Relaxed structures: Fm-3m Ni(100) on I4/mmm TiGa3(001)

5 cells of Ni(100) on 2 of TiGa3(001), with [031] along [110]; the film is strained by −3.3% and −3.3% in the plane and +3.6% along its normal. The learned potential PET-MAD placed the film on the substrate, for up to three pairs of terminations. DFT then relaxed up to 6 Å on each side of the interface, with the rest of the substrate held and the rest of the film rigid, and the same atoms of each slab alone.

The interface (Ga18Ni35Ti6), relaxed in r2SCAN+rVV10:
59
Lattice="3.7507 3.7507 0 -3.7507 3.7507 0 0 0 38.4" pbc="T T F"
Ga 0.002 1.879 7.407
Ga -1.876 3.753 7.402
Ga 1.875 3.753 7.402
Ga 0.002 5.629 7.407
Ga -1.871 1.872 9.534
Ga -1.871 5.623 9.534
Ti 0.001 3.745 9.647
Ti 0.001 7.496 9.647
Ga 0.003 1.877 11.745
Ga -1.875 3.752 11.745
Ga 1.876 3.752 11.745
Ga 0.003 5.627 11.745
Ga 0.001 0.019 13.891
Ga 0 3.732 13.892
Ti -1.859 5.624 13.916
Ti 1.861 5.627 13.916
Ga 0 1.875 15.979
Ga 0.001 5.628 16.007
Ga -1.874 3.752 16.136
Ga 1.876 3.751 16.09
Ti -0.018 0.442 18.245
Ti 0.016 3.307 18.246
Ga -1.402 5.669 18.349
Ga 1.398 5.582 18.351
Ni 1.874 3.751 20.105
Ni 1.094 1.483 20.262
Ni -1.098 2.268 20.262
Ni -0.376 4.522 20.272
Ni 0.372 6.73 20.272
Ni -0.387 0.75 22.044
Ni 0.383 3.001 22.044
Ni -1.877 3.751 22.039
Ni 1.128 5.23 22.052
Ni -1.132 6.023 22.052
Ni 1.125 1.503 23.827
Ni -1.129 2.248 23.827
Ni 1.873 3.751 23.841
Ni -0.38 4.5 23.825
Ni 0.376 6.752 23.825
Ni -0.377 0.75 25.625
Ni 0.373 3.001 25.625
Ni -1.877 3.751 25.625
Ni 1.123 5.251 25.625
Ni -1.127 6.001 25.625
Ni 1.123 1.5 27.422
Ni -1.127 2.251 27.422
Ni 1.873 3.751 27.422
Ni -0.377 4.501 27.422
Ni 0.373 6.752 27.422
Ni -0.377 0.75 29.22
Ni 0.373 3.001 29.22
Ni -1.877 3.751 29.22
Ni 1.123 5.251 29.22
Ni -1.127 6.001 29.22
Ni 1.123 1.5 31.017
Ni -1.127 2.251 31.017
Ni 1.873 3.751 31.017
Ni -0.377 4.501 31.017
Ni 0.373 6.752 31.017

The strained slab of Fm-3m Ni(100) alone (Ni35), relaxed in r2SCAN+rVV10:
35
Lattice="3.7507 3.7507 0 -3.7507 3.7507 0 0 0 24" pbc="T T F"
Ni 1.123 1.499 6.648
Ni -1.128 2.249 6.648
Ni 1.873 3.75 6.648
Ni -0.378 4.5 6.648
Ni 0.372 6.75 6.648
Ni -0.378 0.749 8.395
Ni 0.372 3 8.395
Ni -1.878 3.75 8.395
Ni 1.123 5.25 8.395
Ni -1.128 6 8.395
Ni 1.123 1.499 10.202
Ni -1.128 2.249 10.202
Ni 1.873 3.75 10.202
Ni -0.378 4.5 10.202
Ni 0.372 6.75 10.202
Ni -0.378 0.749 12
Ni 0.372 3 12
Ni -1.878 3.75 12
Ni 1.123 5.25 12
Ni -1.128 6 12
Ni 1.123 1.499 13.797
Ni -1.128 2.249 13.797
Ni 1.873 3.75 13.797
Ni -0.378 4.5 13.797
Ni 0.372 6.75 13.797
Ni -0.378 0.749 15.595
Ni 0.372 3 15.595
Ni -1.878 3.75 15.595
Ni 1.123 5.25 15.595
Ni -1.128 6 15.595
Ni 1.123 1.499 17.392
Ni -1.128 2.249 17.392
Ni 1.873 3.75 17.392
Ni -0.378 4.5 17.392
Ni 0.372 6.75 17.392

The interface (Ga18Ni35Ti6), relaxed in r2SCAN+rVV10:
59
Lattice="3.7507 3.7507 0 -3.7507 3.7507 0 0 0 38.4" pbc="T T F"
Ga 0.005 3.735 7.276
Ga 0.005 7.486 7.276
Ti -1.871 5.615 7.592
Ti 1.88 5.615 7.592
Ga 0.003 1.872 9.685
Ga -1.869 3.747 9.684
Ga 1.882 3.747 9.684
Ga 0.003 5.623 9.685
Ga -1.873 5.622 11.817
Ga 1.878 5.622 11.817
Ti 0.001 3.747 11.934
Ti 0.001 7.498 11.934
Ga 0.006 1.886 14.063
Ga -1.886 3.744 14.061
Ga 1.863 3.775 14.068
Ga -0.026 5.638 14.066
Ti 1.803 1.841 16.206
Ti -1.837 1.94 16.209
Ga 3.68 3.722 16.291
Ga 0.022 3.826 16.277
Ga 0.309 2.052 18.437
Ga -1.96 3.435 18.455
Ga 1.647 4.435 18.507
Ga -0.689 5.754 18.511
Ni -0.15 3.938 20.176
Ni -0.926 1.692 20.416
Ni 2.111 3.187 20.429
Ni -2.421 4.727 20.393
Ni 0.616 6.224 20.397
Ni -0.157 0.209 22.186
Ni 0.588 2.469 22.163
Ni -1.646 3.216 22.158
Ni 1.328 4.707 22.163
Ni -0.901 5.443 22.159
Ni 2.087 3.212 23.95
Ni -0.908 1.716 23.952
Ni -0.159 3.962 23.958
Ni -2.405 4.709 23.952
Ni 0.588 6.208 23.951
Ni -0.16 0.211 25.748
Ni 0.591 2.462 25.748
Ni -1.66 3.212 25.748
Ni 1.341 4.712 25.748
Ni -0.91 5.462 25.748
Ni -0.91 1.711 27.545
Ni 2.091 3.212 27.545
Ni -0.16 3.962 27.545
Ni -2.41 4.712 27.545
Ni 0.591 6.212 27.545
Ni -0.16 0.211 29.343
Ni 0.591 2.462 29.343
Ni -1.66 3.212 29.343
Ni 1.341 4.712 29.343
Ni -0.91 5.462 29.343
Ni -0.91 1.711 31.14
Ni 2.091 3.212 31.14
Ni -0.16 3.962 31.14
Ni -2.41 4.712 31.14
Ni 0.591 6.212 31.14
